Relaxed surfaces of Y3Rh4Hg (R-3m)

Miller indices refer to the conventional cell with roughly a = 4.7 Å, c = 23.0 Å. A slab's termination, or an adsorbate's site, needn't be the most stable one. Unless it was free, the lattice is the bulk crystal's, which may come from another functional.

A (0001) slab (4 Hg, 16 Rh and 12 Y atoms), relaxed in PBEsol:
32
Lattice="4.7052 0 0 0 8.1496 0 0 0 30.6189" pbc="T T F"
Hg 0 0.004 7.744
Rh 2.353 1.237 8.816
Rh 0 5.554 8.87
Y 0 2.765 9.295
Y 2.353 6.731 9.407
Rh 2.353 4.038 10.511
Rh 0 0.024 10.6
Y 2.353 1.365 11.473
Y 0 5.419 11.508
Rh 0 2.708 12.411
Rh 2.353 6.796 12.445
Y 2.353 4.069 13.544
Y 0 0.004 13.554
Rh 2.353 1.359 14.273
Rh 0 5.43 14.289
Hg 0 2.716 15.296
Hg 2.353 6.792 15.322
Rh 0 -0.001 16.345
Rh 2.353 4.078 16.33
Y 2.353 1.355 17.065
Y 0 5.439 17.074
Rh 0 2.712 18.174
Rh 2.353 6.799 18.208
Y 2.353 4.089 19.111
Y 0 8.143 19.146
Rh 2.353 1.335 20.019
Rh 0 5.47 20.107
Y 0 2.777 21.212
Y 2.353 6.743 21.324
Rh 2.353 3.954 21.749
Rh 0 0.121 21.803
Hg 2.353 1.354 22.875

A (0001) slab (2 Hg, 8 Rh and 6 Y atoms), relaxed in PBEsol with the first 6 atoms held:
16
Lattice="4.7052 0 0 -2.3526 4.0748 0 0 0 29.5621" pbc="T T F"
Rh 0 2.717 12.431
Y 0 0 13.564
Rh 2.353 1.358 14.253
Hg 0 2.717 15.309
Rh 0 0 16.366
Y 2.353 1.358 17.055
Hg 0 0 7.715
Rh 2.353 1.358 8.756
Y 0 2.717 9.347
Rh 0 0 10.596
Y 2.353 1.358 11.466
Rh 0 2.717 18.187
Y 0 0 19.114
Rh 2.353 1.358 20.142
Y 0 2.717 21.263
Rh 0 0 21.675

A (11-20) slab (5 Hg, 20 Rh and 15 Y atoms), relaxed in PBEsol:
40
Lattice="8.1269 0 0 -2.7241 7.6809 0 0 0 24.7104" pbc="T T F"
Y 0 0 7.561
Y 5.23 1.938 7.593
Hg 2.701 3.84 7.551
Y 0.172 5.743 7.593
Rh 2.568 0.939 7.82
Rh 2.835 6.742 7.82
Rh 0.021 2.802 7.867
Rh 5.381 4.879 7.867
Rh 6.751 0.965 9.931
Rh -1.348 6.716 9.931
Hg 4.063 0 10.001
Y 1.495 1.981 10.026
Rh 4.168 2.865 9.979
Y -1.362 3.84 10.022
Rh 1.235 4.816 9.979
Y 3.908 5.699 10.026
Y 0 0 12.355
Rh 2.614 0.896 12.355
Y 5.247 1.868 12.355
Rh -0.016 2.872 12.355
Hg 2.701 3.84 12.355
Rh 5.418 4.809 12.355
Y 0.156 5.813 12.355
Rh 2.789 6.785 12.355
Hg 4.063 0 14.71
Y 1.495 1.981 14.685
Rh 4.168 2.865 14.731
Y -1.362 3.84 14.689
Rh 1.235 4.816 14.731
Y 3.908 5.699 14.685
Rh 6.751 0.965 14.779
Rh -1.348 6.716 14.779
Rh 0.021 2.802 16.843
Rh 5.381 4.879 16.843
Rh 2.568 0.939 16.891
Rh 2.835 6.742 16.891
Y 0 0 17.149
Y 5.23 1.938 17.118
Y 0.172 5.743 17.118
Hg 2.701 3.84 17.16

A (01-18) slab (5 Hg, 20 Rh and 15 Y atoms), relaxed in PBEsol:
40
Lattice="4.7052 0 0 0 13.2944 0 0 0 24.9678" pbc="T T F"
Y 0 3.106 7.647
Y 0 6.578 7.655
Hg 0 13.263 7.684
Y 0 10.106 7.801
Rh 2.353 1.558 7.995
Rh 2.353 4.942 7.977
Rh 2.353 8.248 8.003
Rh 2.353 11.683 7.99
Rh 0 8.231 9.907
Rh 0 4.98 10.067
Y 2.353 13.211 10.085
Rh 0 1.696 10.156
Y 2.353 3.307 10.154
Y 2.353 6.711 10.237
Hg 2.353 9.95 10.158
Rh 0 11.605 10.16
Y 0 9.81 12.31
Rh 2.353 4.926 12.422
Rh 2.353 1.65 12.491
Hg 0 6.619 12.484
Rh 2.353 8.313 12.546
Rh 2.353 11.589 12.476
Y 0 13.267 12.484
Y 0 3.429 12.658
Y 2.353 6.528 14.731
Rh 0 1.634 14.808
Hg 2.353 3.289 14.81
Y 2.353 9.932 14.814
Rh 0 11.543 14.811
Y 2.353 0.028 14.883
Rh 0 8.259 14.901
Rh 0 5.008 15.061
Rh 2.353 1.556 16.978
Rh 2.353 4.991 16.965
Rh 2.353 8.296 16.99
Rh 2.353 11.681 16.973
Y 0 3.132 17.166
Y 0 6.66 17.312
Y 0 10.133 17.321
Hg 0 13.27 17.284

A (10-11) slab (6 Hg, 24 Rh and 18 Y atoms), relaxed in PBEsol:
48
Lattice="8.1269 0 0 2.7241 9.0075 0 0 0 27.3367" pbc="T T F"
Hg 5.245 5.785 7.746
Rh 1.302 2.048 8.532
Rh 2.705 6.568 8.537
Y 8.007 7.454 8.645
Y 6.644 2.866 8.655
Rh 4.132 3.714 9.245
Rh 5.463 8.13 9.243
Y 1.451 4.482 9.58
Y 2.834 8.967 9.652
Rh 6.916 5.286 10.036
Rh 5.596 0.763 10.123
Y 2.956 1.571 10.617
Y 4.281 6.069 10.719
Rh 8.143 2.456 11.099
Rh 9.477 6.959 11.101
Hg 5.448 3.263 11.675
Hg 6.799 7.78 11.668
Rh 2.718 4.076 12.165
Rh 4.109 8.602 12.204
Y 7.986 4.951 12.612
Y 6.627 0.459 12.667
Rh 3.972 1.244 13.233
Rh 5.353 5.771 13.26
Y 1.362 2.046 13.668
Y 2.724 6.55 13.668
Rh 6.879 2.848 14.104
Rh 8.222 7.328 14.076
Y 4.224 3.633 14.67
Y 5.589 8.148 14.724
Rh 9.466 4.498 15.132
Rh 0.006 0.016 15.172
Hg 5.403 0.829 15.662
Hg 6.776 5.319 15.669
Rh 2.708 1.636 16.238
Rh 4.099 6.14 16.235
Y 9.294 7.03 16.618
Y 7.895 2.52 16.72
Rh 5.255 3.328 17.214
Rh 6.659 7.813 17.3
Y 2.615 4.133 17.685
Y 3.997 8.617 17.757
Rh 6.719 0.378 18.092
Rh 8.112 4.969 18.094
Y 4.207 1.226 18.682
Y 5.569 5.645 18.692
Rh 1.422 2.044 18.805
Rh 2.744 6.531 18.8
Hg 8.33 7.315 19.59

A (11-23) slab (10 Hg, 40 Rh and 30 Y atoms), relaxed in PBEsol:
80
Lattice="8.1496 0 0 -2.7165 16.0252 0 0 0 26.5445" pbc="T T F"
Hg 5.655 4.951 7.766
Y 2.78 3.368 8.24
Rh -1.186 11.854 8.22
Rh 0.06 3.977 8.258
Y 1.446 11.321 8.265
Y -0.026 1.387 8.665
Y -1.362 9.295 8.663
Rh 5.431 2.316 8.751
Rh 4.078 10.212 8.814
Rh 2.638 0.668 9.246
Y 3.934 7.464 9.256
Rh 1.287 8.659 9.29
Y 2.603 15.471 9.274
Rh 6.706 6.771 9.609
Rh 5.384 14.915 9.649
Hg -0.069 13.861 9.718
Hg 1.305 5.846 9.797
Rh 4.014 4.827 10.198
Rh 2.601 12.817 10.228
Y 5.385 12.127 10.337
Y 6.79 4.068 10.488
Rh 1.374 3.038 10.714
Rh -0.012 11.034 10.706
Y 4.072 2.105 11.104
Rh 6.758 1.12 11.248
Rh 5.423 9.135 11.249
Y 2.715 10.113 11.152
Y 1.333 0.106 11.615
Y -0.045 8.111 11.636
Rh 2.729 7.413 11.79
Rh 1.369 15.42 11.762
Hg 4.054 14.435 12.127
Hg 5.43 6.435 12.158
Rh -1.373 13.421 12.425
Rh 0.023 5.421 12.49
Y 1.31 12.811 12.646
Y 2.707 4.797 12.655
Rh 5.456 3.686 13.009
Rh 4.122 11.718 12.977
Y 0 2.763 13.272
Y -1.358 10.776 13.272
Rh 2.693 1.84 13.536
Rh 1.311 9.833 13.567
Y 5.442 0.729 13.889
Y 4.123 8.74 13.899
Rh 8.126 0.105 14.055
Rh -1.343 8.13 14.12
Hg 1.379 7.117 14.417
Hg 0.003 15.116 14.386
Rh 4.064 6.131 14.782
Rh 2.704 14.138 14.755
Y 6.816 5.42 14.93
Y 5.478 13.44 14.908
Rh 1.391 4.406 15.297
Rh 0.01 12.416 15.295
Y 4.078 3.421 15.441
Y 2.718 11.438 15.392
Rh 6.776 2.488 15.83
Rh 5.445 10.518 15.838
Y 1.359 1.458 16.056
Y 0.048 9.424 16.207
Rh 4.136 0.699 16.346
Rh 2.833 8.734 16.316
Hg 4.128 15.705 16.748
Hg 5.502 7.69 16.827
Rh 0.049 6.636 16.896
Rh -1.273 14.78 16.935
Rh 5.511 4.858 17.298
Y 2.83 6.08 17.271
Rh 4.146 12.892 17.255
Y 1.499 14.087 17.288
Rh 1.355 11.34 17.731
Rh 2.719 3.21 17.794
Y 0.026 4.14 17.88
Y -1.355 12.256 17.881
Rh -0.06 1.549 18.286
Y 5.37 2.158 18.305
Rh -1.53 9.697 18.324
Y 3.987 10.23 18.279
Hg 2.495 0.575 18.779

A (01-15) slab (8 Hg, 32 Rh and 24 Y atoms), relaxed in PBEsol:
64
Lattice="9.4104 0 0 2.3526 10.2367 0 0 0 27.4957" pbc="T T F"
Y 2.368 10.192 7.769
Y 2.384 6.721 8.323
Y 7.04 6.882 8.379
Rh 4.469 8.534 8.354
Rh 9.696 8.521 8.35
Hg 7.141 3.684 9.004
Rh 4.752 5.276 9.041
Rh 9.385 5.37 8.95
Hg 2.285 3.668 9.059
Rh 9.407 1.929 9.516
Rh 4.729 2.427 9.693
Y 2.58 0.615 9.894
Y 6.839 0.603 9.874
Rh 7.059 8.98 10.349
Rh 2.356 9.197 10.329
Y 4.657 7.489 10.766
Y 9.461 7.466 10.77
Rh 7.071 5.909 11.045
Rh 2.343 5.877 11.114
Y 9.412 4.102 11.297
Y 4.702 4.229 11.49
Rh 7.053 2.678 11.828
Rh 2.36 2.674 11.871
Hg 4.704 1.034 12.206
Hg 9.416 1.04 12.214
Rh 4.689 9.63 12.499
Rh 9.43 9.636 12.469
Y 7.065 8.205 13.113
Y 2.348 8.209 13.156
Rh 9.418 6.445 13.419
Rh 4.7 6.457 13.383
Y 7.118 4.837 13.726
Y 2.293 4.822 13.77
Rh 4.71 3.203 14.113
Rh 9.403 3.215 14.076
Y 7.062 1.45 14.339
Y 2.346 1.455 14.383
Rh 4.722 0.03 14.997
Rh 9.391 0.023 15.027
Hg 4.706 8.626 15.289
Hg 9.405 8.62 15.282
Rh 7.051 6.985 15.625
Rh 2.357 6.982 15.668
Y 4.708 5.431 16.006
Y 9.409 5.558 16.199
Rh 7.068 3.782 16.382
Rh 2.339 3.751 16.451
Y 4.753 2.171 16.73
Y 9.36 2.194 16.726
Rh 2.351 0.68 17.147
Rh 7.055 0.463 17.166
Y 6.83 9.045 17.601
Y 2.572 9.057 17.622
Rh 4.681 7.233 17.803
Rh 9.414 7.731 17.979
Hg 7.125 5.992 18.437
Rh 9.435 4.29 18.545
Rh 4.658 4.384 18.455
Hg 2.269 5.976 18.492
Rh 4.941 1.126 19.142
Rh 9.125 1.139 19.145
Y 2.37 2.778 19.116
Y 7.027 2.939 19.173
Y 9.395 9.705 19.726

A (11-26) slab (6 Hg, 24 Rh and 18 Y atoms), relaxed in PBEsol:
48
Lattice="8.1496 0 0 2.7165 8.9892 0 0 0 28.2258" pbc="T T F"
Rh 5.09 8.339 8.047
Y 10.642 8.883 8.197
Rh 5.341 0.808 8.985
Y 2.663 1.762 9.02
Hg 3.967 6.043 9.097
Rh 8.17 2.202 9.812
Rh 9.599 6.946 9.813
Y 6.827 7.521 9.917
Y 5.544 3.362 10.079
Rh 2.774 3.996 10.527
Rh 4.06 8.582 10.618
Hg 8.207 4.806 10.954
Y 6.749 0.312 11.276
Rh 4.049 1.24 11.566
Rh 5.48 5.725 11.605
Y 2.75 6.329 12.054
Y 1.381 2.136 12.202
Rh 6.776 2.77 12.553
Rh 8.127 7.228 12.614
Hg 4.084 3.634 13.084
Y 5.472 8.135 13.061
Rh 9.492 4.527 13.677
Rh 2.745 8.918 13.651
Y 6.805 5.102 13.976
Y 5.419 0.932 14.25
Rh 2.733 1.506 14.549
Rh 4.046 6.105 14.575
Hg 8.14 2.399 15.142
Y 9.469 6.888 15.165
Rh 6.814 7.794 15.612
Rh 5.448 3.263 15.672
Y 2.694 3.898 16.024
Y 4.041 8.694 16.172
Rh 6.745 0.309 16.621
Rh 8.176 4.794 16.66
Y 5.475 5.722 16.95
Hg 4.018 1.227 17.271
Rh 2.731 6.441 17.608
Rh 1.301 2.037 17.698
Y 6.681 2.672 18.147
Y 8.114 7.501 18.309
Rh 4.055 3.831 18.413
Rh 5.342 8.076 18.413
Hg 2.824 8.98 19.129
Y 1.412 4.272 19.206
Rh 6.884 5.225 19.241
Y 4.299 6.14 20.029
Rh 9.851 6.683 20.179

A (10-10) slab (8 Hg, 32 Rh and 24 Y atoms), relaxed in PBEsol:
64
Lattice="4.7052 0 0 0 22.9783 0 0 0 24.8079" pbc="T T F"
Y 0 22.886 7.582
Y 0 5.562 7.725
Hg 0 11.461 7.695
Y 0 17.293 7.707
Rh 0 2.698 7.879
Rh 0 20.298 7.929
Rh 0 8.611 8.009
Rh 0 14.484 8
Hg 2.353 19.179 8.829
Y 2.353 13.363 8.856
Y 2.353 2.12 8.951
Rh 2.353 4.967 9.02
Y 2.353 7.8 8.955
Rh 2.353 22.033 8.961
Rh 2.353 10.581 9.073
Rh 2.353 16.333 9.057
Rh 0 0.954 10.287
Rh 0 6.711 10.305
Rh 0 18.126 10.263
Hg 0 3.84 10.424
Y 0 9.779 10.431
Rh 0 12.571 10.369
Y 0 20.937 10.398
Y 0 15.342 10.487
Y 2.353 0.029 11.682
Rh 2.353 2.763 11.717
Y 2.353 5.606 11.699
Rh 2.353 8.597 11.73
Hg 2.353 11.5 11.736
Rh 2.353 14.319 11.678
Y 2.353 17.464 11.705
Rh 2.353 20.228 11.715
Y 0 2.053 13.109
Rh 0 4.897 13.091
Y 0 7.63 13.126
Rh 0 10.41 13.093
Y 0 13.174 13.103
Rh 0 16.319 13.13
Hg 0 19.137 13.072
Rh 0 22.041 13.078
Y 2.353 15.296 14.321
Hg 2.353 3.819 14.384
Y 2.353 9.701 14.41
Rh 2.353 18.067 14.439
Y 2.353 20.858 14.377
Rh 2.353 0.948 14.503
Rh 2.353 6.705 14.521
Rh 2.353 12.512 14.545
Rh 0 20.057 15.734
Rh 0 2.692 15.788
Rh 0 8.604 15.847
Rh 0 14.305 15.751
Y 0 5.539 15.856
Y 0 22.837 15.853
Hg 0 11.459 15.979
Y 0 17.275 15.952
Rh 2.353 16.153 16.808
Rh 2.353 22.027 16.799
Rh 2.353 4.961 16.929
Rh 2.353 10.34 16.879
Y 2.353 2.097 17.083
Y 2.353 13.345 17.101
Hg 2.353 19.176 17.113
Y 2.353 7.752 17.226
